TaNb12Sb3 (Pmmm)

The starting structure is a guess, made by putting other elements into another crystal's structure, and relaxing or resizing it with learned potentials.

How was it computed?
Our DFT code relaxed the cell in r2SCAN, with our DFT code's soft PAW datasets, plane waves to 500 eV, Gaussian smearing of 0.1 eV. A copy was also relaxed with PBEsol (our DFT code) and the machine-learned potential PET-OMat-S.

Computing times, on virtual CPUs of a shared AMD EPYC server
Method | k-points | One run
r2SCAN (our DFT code) | 6×6×3 | 81 s on 2 CPUs
r2SCAN (VASP) | 6×6×3 | not given
PBEsol (our DFT code) | 6×6×3 | 46 s on 2 CPUs
LAK (VASP) | 6×6×3 | not given
TM (VASP) | 6×6×3 | not given
HSE06 (our DFT code) | 6×6×3 | 88 s on 8 CPUs
HISS (our DFT code) | 6×6×3 | 82 s on 8 CPUs
PET-OMat-S | n/a | under 1 s on 1 CPU
One run is the wall time to compute the 16-atom cell from scratch, at fixed geometry with those k-points, plus any analysis of its bands, orbitals and charges, which differs between methods.

The density of states is a broadened average over interpolated bands, and can be 20% or more from the value at the Fermi level itself.

What does the calculation predict?
Property | Method and value
Formation energy (eV/atom) | r2SCAN gives −0.285, PBEsol gives −0.262, PET-OMat-S gives −0.193
Bulk modulus (GPa) | PBEsol gives 186, PET-OMat-S gives 158
Density of states within 0.4 eV of E_F (states/eV per atom) | r2SCAN gives 0.71, PBEsol gives 0.75
Shear modulus (GPa) | PBEsol gives 86, PET-OMat-S gives 58

The hybrid HISS in our DFT code disagrees on the density of states within 0.4 eV of E_F, giving 0.48 states/eV per atom.

What is known of its stability?
At 0 K, PBEsol finds no imaginary vibration at the zone centre, though the hybrid HSE06 in our DFT code finds it unstable, with imaginary vibration at the zone centre (down to 54i cm⁻¹).

Where are the atoms?
The crystal is orthorhombic (Pmmm). Its primitive cell in POSCAR format:
TaNb12Sb3
1.0
5.2803 0 0
0 5.2869 0
0 0 10.5555
Nb Sb Ta
12 3 1
Direct
0.2437 0.5 0
0.7563 0.5 0
0.2519 0.5 0.5
0.7481 0.5 0.5
0.5 0 0.1209
0.5 0 0.8791
0.5 0 0.3743
0.5 0 0.6257
0 0.2464 0.2476
0 0.7536 0.7524
0 0.7536 0.2476
0 0.2464 0.7524
0 0 0.5
0.5 0.5 0.2496
0.5 0.5 0.7504
0 0 0